Relaxed point defects in YAlO3 (Pnma)

Each is one defect in a periodic cell, named by the atoms that it adds and removes. Nearby atoms may have rearranged, and its site needn't be the most stable one. Unless it was free, the lattice is the bulk crystal's, which may come from another functional.

One interstitial K atom (Al16KO48Y16, charge +1), loosely relaxed in r2SCAN:
81
Lattice="0 0 10.36 -5.3256 -7.3777 5.18 5.3256 -7.3777 5.18" pbc="T T T"
Al 0.016 -3.737 2.626
O 0.154 -1.845 2.916
O 1.539 -4.052 3.652
O -1.098 -3.984 4.113
Y 0.237 -5.562 5.087
Al 2.621 -3.731 5.139
Al 2.603 -7.375 5.226
Al -2.658 -7.344 5.162
Y -0.279 -1.846 5.168
O 2.529 -5.579 5.549
O -2.755 -5.507 5.593
O 1.047 -7.688 6.225
O 1.102 -3.391 6.199
O -4.192 -7.626 6.273
O -1.563 -7.685 6.655
O 3.774 -7.661 6.734
O -1.508 -3.34 6.679
O -0.132 -5.538 7.32
Y -2.862 -9.223 7.681
Y 2.319 -9.223 7.666
Al -0.031 -7.363 7.735
Al 0.17 -3.794 7.702
Y 2.94 -5.57 7.784
Y -2.42 -5.476 7.806
O 0.043 -9.222 8.158
O 0.37 -1.845 8.252
O 1.568 -11.376 8.75
O 1.569 -7.07 8.748
O -3.785 -7.016 8.831
O 1.572 -4.09 8.838
O -1.158 -11.416 9.22
O -1.157 -7.029 9.222
O 4.229 -7.084 9.295
O -1.105 -3.873 9.256
O -2.599 -9.223 9.89
O 2.733 -9.223 9.89
Y 0.251 -12.924 10.283
Al 2.636 -11.083 10.285
Y -0.421 -9.223 10.303
Al 2.636 -7.363 10.284
Al -2.705 -7.337 10.32
Y 0.252 -5.521 10.283
Al 2.667 -3.725 10.343
O -2.798 -5.49 10.73
O 2.57 -5.562 10.775
Y -0.154 -1.845 10.775
O 0.86 -10.979 11.189
O 0.857 -7.469 11.186
O -4.226 -7.678 11.378
O 1.135 -3.443 11.455
O -1.644 -10.835 11.817
O -1.647 -7.611 11.82
O 3.817 -7.727 11.86
O -1.55 -3.407 11.912
K 1.736 -9.222 12.239
O -0.13 -12.923 12.542
O -0.13 -5.523 12.543
Al -0.089 -11.105 12.897
Y -2.763 -9.224 12.904
Al -5.156 -7.275 12.883
Al -0.09 -7.342 12.897
Al 0.016 -14.709 12.986
Y 2.906 -5.592 12.988
Y -2.386 -5.497 12.965
O -0.323 -9.223 13.293
Y 3.655 -9.223 13.529
O 1.52 -11.295 13.985
O 1.521 -7.152 13.983
O -3.753 -6.979 14.017
O -1.147 -11.412 14.431
O 4.222 -7.195 14.438
O -1.145 -7.034 14.433
O -2.601 -9.223 15.151
Y 0.235 -12.883 15.448
O 2.749 -9.223 15.418
Y -0.306 -9.224 15.53
Al 2.603 -11.071 15.586
O 1.049 -10.757 16.587
O -1.561 -10.762 17.013
O -0.131 -12.908 17.682
Al -0.031 -11.083 18.095

One interstitial K atom (Al16KO48Y16, charge -1), loosely relaxed in r2SCAN:
81
Lattice="0 0 10.36 -5.3256 -7.3777 5.18 5.3256 -7.3777 5.18" pbc="T T T"
O 0.046 -1.856 2.94
O 1.559 -4.017 3.643
O -1.092 -4.077 3.996
Y 0.23 -5.56 5.106
Al -2.617 -3.707 5.096
Al 2.688 -3.734 5.137
Al 2.807 -7.315 5.168
Y -0.215 -1.856 5.188
O -2.777 -5.546 5.458
O 2.52 -5.564 5.553
O 1.064 -7.772 6.2
O -4.259 -7.652 6.197
O 1.184 -3.353 6.202
O -1.36 -3.629 6.476
O 3.775 -7.611 6.69
O -1.68 -7.404 6.785
O 0.044 -5.551 7.355
Y 2.426 -9.234 7.618
Y -2.361 -5.491 7.739
Al 0.069 -3.709 7.679
Y -2.979 -9.234 7.841
Al 0.053 -7.316 7.8
Y 2.959 -5.533 7.787
O 0.148 -1.856 8.08
O 0.021 -9.234 8.152
O 1.62 -11.333 8.748
O 1.621 -7.134 8.745
O -3.766 -7.072 8.821
O 1.578 -3.991 8.79
O 4.235 -7.014 9.179
O -1.081 -4.029 9.201
O -1.074 -11.446 9.268
O -1.074 -7.022 9.27
O 2.851 -9.233 9.89
O -2.453 -9.233 9.976
Y 0.314 -12.921 10.26
Al -2.638 -7.355 10.316
Al 2.708 -7.383 10.277
Y 0.312 -5.545 10.259
Al -2.523 -3.774 10.348
Al 2.621 -3.747 10.304
Y -0.112 -1.858 10.318
Y -0.212 -9.235 10.448
O 2.546 -5.545 10.636
O -2.805 -5.526 10.733
O 1.097 -10.903 11.269
O 1.094 -7.566 11.266
O -4.144 -7.736 11.38
O 1.07 -3.438 11.38
O 3.964 -7.459 11.66
O -1.581 -10.886 11.822
O -1.584 -7.581 11.826
O -1.548 -3.478 11.866
O -0.067 -12.913 12.492
O -0.067 -5.556 12.492
K 2.753 -9.235 12.686
Al 0.015 -11.112 12.787
Y -2.831 -9.234 12.831
Al 0.015 -7.356 12.785
Al 0.008 -14.742 12.903
O -0.072 -9.234 12.864
Al -5.256 -7.38 12.86
Y 2.964 -5.597 12.919
Al 0.008 -3.727 12.903
Y -2.367 -5.557 12.966
O 1.55 -11.338 14.007
O -3.744 -7.1 13.968
O 1.553 -7.128 14.005
O -1.075 -11.298 14.44
O -1.071 -7.171 14.444
O 4.248 -7.06 14.383
Y 0.955 -9.23 14.686
O -2.724 -9.234 15.138
O 2.989 -9.232 15.307
Y 0.229 -12.907 15.468
Al -2.706 -7.344 15.485
Y -0.902 -9.234 16.37
O 1.068 -10.693 16.56
O -1.673 -11.068 17.14
O 0.05 -12.918 17.717
Al 0.054 -11.152 18.159

One interstitial K atom (Al16KO48Y16, charge -3), loosely relaxed in r2SCAN:
81
Lattice="0 0 10.36 -5.3256 -7.3777 5.18 5.3256 -7.3777 5.18" pbc="T T T"
O 0.103 -1.882 2.96
O 1.578 -4.071 3.652
O -1.052 -4.156 4.033
Y 0.452 -5.747 5.074
Al -2.569 -3.722 5.101
Al 3.049 -7.184 5.22
Y -0.2 -1.892 5.185
O -2.783 -5.55 5.49
O 2.718 -5.462 5.689
O -4.28 -7.643 6.192
O 1.2 -3.37 6.227
O 0.834 -7.809 6.363
O -1.377 -3.568 6.497
O 3.814 -7.61 6.768
O -1.765 -7.48 6.816
O -0.043 -5.559 7.362
Y 2.365 -9.198 7.599
Al 0.045 -3.732 7.661
Y -2.923 -9.316 7.771
Al -5.283 -7.38 7.758
Al -0.054 -7.347 7.83
Y -2.393 -5.484 7.751
Y 3.022 -5.51 7.868
O 0.151 -1.869 8.076
O -0.058 -9.281 8.19
O 1.628 -7.118 8.693
O 1.61 -11.325 8.797
O -3.776 -7.063 8.825
O 1.552 -4 8.805
O 4.256 -7.027 9.221
O -1.097 -4.055 9.203
O -1.06 -11.455 9.277
O -1.144 -7.019 9.265
O -2.501 -9.256 9.932
O 2.886 -9.246 9.86
Y 0.302 -5.56 10.164
Y 0.347 -12.874 10.342
Al -2.631 -11.083 10.343
Al -2.676 -7.375 10.298
Al 2.685 -7.406 10.264
Al 2.613 -3.78 10.333
Y -0.062 -1.899 10.307
Al -2.574 -3.741 10.367
Y -0.259 -9.335 10.452
O 2.52 -5.58 10.646
O -2.84 -5.528 10.731
O 0.983 -7.633 11.046
O 1.13 -10.9 11.313
O -4.17 -7.756 11.365
O 1.076 -3.475 11.413
O 3.942 -7.47 11.695
O -1.535 -10.792 11.843
O -1.663 -7.658 11.794
O -1.617 -3.451 11.954
O -0.318 -5.535 12.269
O -0.03 -12.878 12.553
Al -0.068 -7.347 12.582
K 2.688 -9.239 12.676
Al 0.06 -11.015 12.914
Y -2.834 -9.24 12.876
O -0.019 -9.18 12.907
Al -5.224 -7.387 12.859
Y 3.013 -5.613 12.943
Al -0.036 -3.776 12.907
Y -2.422 -5.535 12.961
O 1.359 -6.86 13.427
O -3.689 -7.142 13.957
O 1.533 -11.306 14.06
O -1.14 -11.353 14.436
O 4.407 -7.043 14.412
O -1.071 -7.214 14.493
Y 1.168 -8.707 14.722
O -2.769 -9.274 15.155
O 3.103 -9.333 15.336
Y 0.245 -12.88 15.464
Al -2.689 -7.35 15.512
Y -0.832 -9.263 16.239
O 1.077 -10.676 16.596
O -1.63 -11.103 17.106
O 0.125 -12.923 17.712
Al 0.061 -11.147 18.159

One interstitial K atom (Al16KO48Y16, charge -2, atomic moments summing to 0.9 μB), relaxed in r2SCAN:
81
Lattice="0 0 10.36 -5.3256 -7.3777 5.18 5.3256 -7.3777 5.18" pbc="T T T"
O -0.166 -1.856 2.803
O 1.537 -3.992 3.626
O -1.1 -4.084 3.988
Y 0.206 -5.549 5.125
Al -2.61 -3.713 5.102
Y -0.186 -1.856 5.131
Al 2.765 -7.309 5.155
O -2.79 -5.555 5.463
O 2.495 -5.544 5.506
O -4.266 -7.662 6.192
O 1.06 -7.742 6.213
O 1.206 -3.338 6.204
O -1.355 -3.671 6.479
O 3.736 -7.522 6.669
O -1.64 -7.341 6.762
O 0.099 -5.527 7.38
Y 2.503 -9.234 7.616
Al 5.291 -7.344 7.694
Y -2.36 -5.48 7.749
Al 0.08 -3.692 7.674
Al 0.095 -7.291 7.818
Y 2.942 -5.51 7.764
Y -3.178 -9.232 7.92
O 0.143 -1.856 8.081
O 0.16 -9.234 8.198
O 1.637 -11.366 8.77
O -3.787 -7.095 8.805
O 1.638 -7.101 8.767
O 1.583 -3.958 8.797
O 4.228 -7.006 9.171
O -1.089 -4.009 9.2
O -1.065 -11.469 9.254
O -1.065 -6.999 9.256
O 2.817 -9.233 9.899
O -2.322 -9.233 9.997
Y 0.319 -12.943 10.253
Al -2.624 -11.09 10.306
Al -2.624 -7.377 10.307
Al 2.715 -7.376 10.282
Y 0.317 -5.525 10.253
Al -2.562 -3.78 10.335
Al 2.641 -3.736 10.303
Y -0.134 -1.856 10.31
Y -0.135 -9.234 10.439
O 2.532 -5.536 10.641
O -2.83 -5.546 10.687
O 1.111 -10.912 11.285
O 1.109 -7.556 11.283
O -4.122 -7.751 11.383
O 1.062 -3.428 11.373
O 3.969 -7.417 11.663
O -1.571 -10.915 11.822
O -1.573 -7.552 11.825
O -1.587 -3.568 11.846
O -0.05 -12.916 12.482
O -0.049 -5.552 12.483
K 2.776 -9.235 12.712
Al 0.019 -11.123 12.788
Y -2.794 -9.234 12.832
Al 0.019 -7.345 12.788
O -0.095 -9.233 12.862
Al -5.244 -7.398 12.856
Y -2.385 -5.58 12.945
Y 2.965 -5.609 12.929
Al -0.035 -3.745 12.874
O 1.536 -11.328 14.008
O -3.74 -7.133 13.977
O 1.539 -7.14 14.006
O -1.084 -11.34 14.408
O -1.081 -7.127 14.412
O 4.239 -7.08 14.382
Y 0.881 -9.232 14.718
O -2.669 -9.235 15.147
O 2.957 -9.233 15.355
Y 0.205 -12.916 15.488
Al -2.684 -7.355 15.485
Y -0.916 -9.236 16.539
O 1.063 -10.723 16.574
O -1.631 -11.134 17.115
O 0.105 -12.942 17.744
Al 0.096 -11.177 18.178

One interstitial K atom (Al16KO48Y16, atomic moments summing to 1.2 μB), loosely relaxed in r2SCAN:
81
Lattice="0 0 10.36 -5.3256 -7.3777 5.18 5.3256 -7.3777 5.18" pbc="T T T"
O 0.059 -1.856 2.982
O 1.563 -4.018 3.625
O -1.098 -4.089 3.996
Y 0.238 -5.56 5.092
Al -2.612 -3.714 5.096
Al 2.685 -3.731 5.127
Al 2.82 -7.308 5.164
Y -0.224 -1.856 5.226
O -2.758 -5.564 5.476
O 2.523 -5.564 5.551
O 1.055 -7.785 6.188
O -4.263 -7.666 6.212
O 1.187 -3.363 6.204
O -1.36 -3.624 6.478
O 3.774 -7.623 6.687
O -1.702 -7.485 6.809
O 0.016 -5.567 7.338
Y 2.434 -9.234 7.634
Y -2.358 -5.488 7.748
Al 0.065 -3.717 7.679
Y -3.069 -9.234 7.814
Al 0.058 -7.321 7.82
Y 2.956 -5.522 7.778
O 0.041 -9.233 8.148
O 0.147 -1.856 8.069
O 1.625 -11.353 8.747
O 1.626 -7.114 8.746
O -3.762 -7.071 8.804
O 1.576 -3.991 8.794
O 4.229 -7.002 9.178
O -1.07 -4.035 9.204
O -1.071 -11.445 9.274
O -1.07 -7.022 9.277
O -2.486 -9.233 9.92
O 2.849 -9.234 9.889
Y 0.317 -12.919 10.269
Al -2.641 -7.358 10.308
Al 2.713 -7.376 10.277
Y 0.317 -5.547 10.268
Al -2.508 -3.781 10.343
Al 2.615 -3.737 10.309
Y -0.116 -1.857 10.295
Y -0.222 -9.234 10.443
O -2.803 -5.525 10.731
O 2.567 -5.527 10.657
O 1.098 -10.905 11.261
O 1.097 -7.563 11.259
O -4.141 -7.726 11.383
O 1.064 -3.423 11.394
O 3.964 -7.466 11.661
O -1.58 -10.853 11.816
O -1.582 -7.614 11.819
O -1.549 -3.467 11.864
O -0.081 -12.906 12.497
O -0.08 -5.563 12.497
K 2.738 -9.236 12.66
Al 0.017 -11.109 12.779
Y -2.848 -9.234 12.844
Al 0.017 -7.359 12.778
Al -0.008 -14.731 12.908
O -0.034 -9.234 12.867
Al -5.261 -7.373 12.859
Y 2.968 -5.601 12.928
Al -0.008 -3.736 12.908
Y -2.37 -5.567 12.957
O 1.559 -11.332 14.001
O -3.747 -7.099 13.973
O 1.561 -7.136 13.999
O 4.258 -7.054 14.386
O -1.065 -11.253 14.458
O -1.062 -7.215 14.461
Y 1.007 -9.232 14.668
O -2.719 -9.234 15.184
O 3.008 -9.233 15.278
Y 0.238 -12.907 15.453
Al -2.711 -7.353 15.489
Y -0.844 -9.233 16.356
O 1.057 -10.682 16.548
O -1.698 -10.984 17.166
O 0.018 -12.901 17.698
Al 0.058 -11.147 18.179
